Relaxed crystal structures

NbIr3 (Pm-3m), relaxed in PBE:
{"group": "Pm-3m", "cell": {"a": 3.921}, "sites": [["Nb", "1a", 0, 0, 0], ["Ir", "3c", 0, 0.5, 0.5]]}

NbRu3 (Pm-3m), relaxed in PBE:
{"group": "Pm-3m", "cell": {"a": 3.894}, "sites": [["Nb", "1a", 0, 0, 0], ["Ru", "3c", 0, 0.5, 0.5]]}

VPt3 (Pm-3m), relaxed in PBE:
{"group": "Pm-3m", "cell": {"a": 3.919}, "sites": [["V", "1a", 0, 0, 0], ["Pt", "3c", 0, 0.5, 0.5]]}

VPt3 (Pm-3m), no spin, relaxed in PBE:
{"group": "Pm-3m", "cell": {"a": 3.913}, "sites": [["V", "1a", 0, 0, 0], ["Pt", "3c", 0, 0.5, 0.5]]}

TaOs3 (Pm-3m), relaxed in PBE:
{"group": "Pm-3m", "cell": {"a": 3.929}, "sites": [["Ta", "1a", 0, 0, 0], ["Os", "3c", 0, 0.5, 0.5]]}

ScIr3 (Pm-3m), relaxed in PBE:
{"group": "Pm-3m", "cell": {"a": 3.942}, "sites": [["Sc", "1a", 0, 0, 0], ["Ir", "3c", 0, 0.5, 0.5]]}

HfOs3 (Pm-3m), relaxed in PBE:
{"group": "Pm-3m", "cell": {"a": 3.976}, "sites": [["Hf", "1a", 0, 0, 0], ["Os", "3c", 0, 0.5, 0.5]]}

TiOs3 (Pm-3m), relaxed in PBE:
{"group": "Pm-3m", "cell": {"a": 3.882}, "sites": [["Ti", "1a", 0, 0, 0], ["Os", "3c", 0, 0.5, 0.5]]}
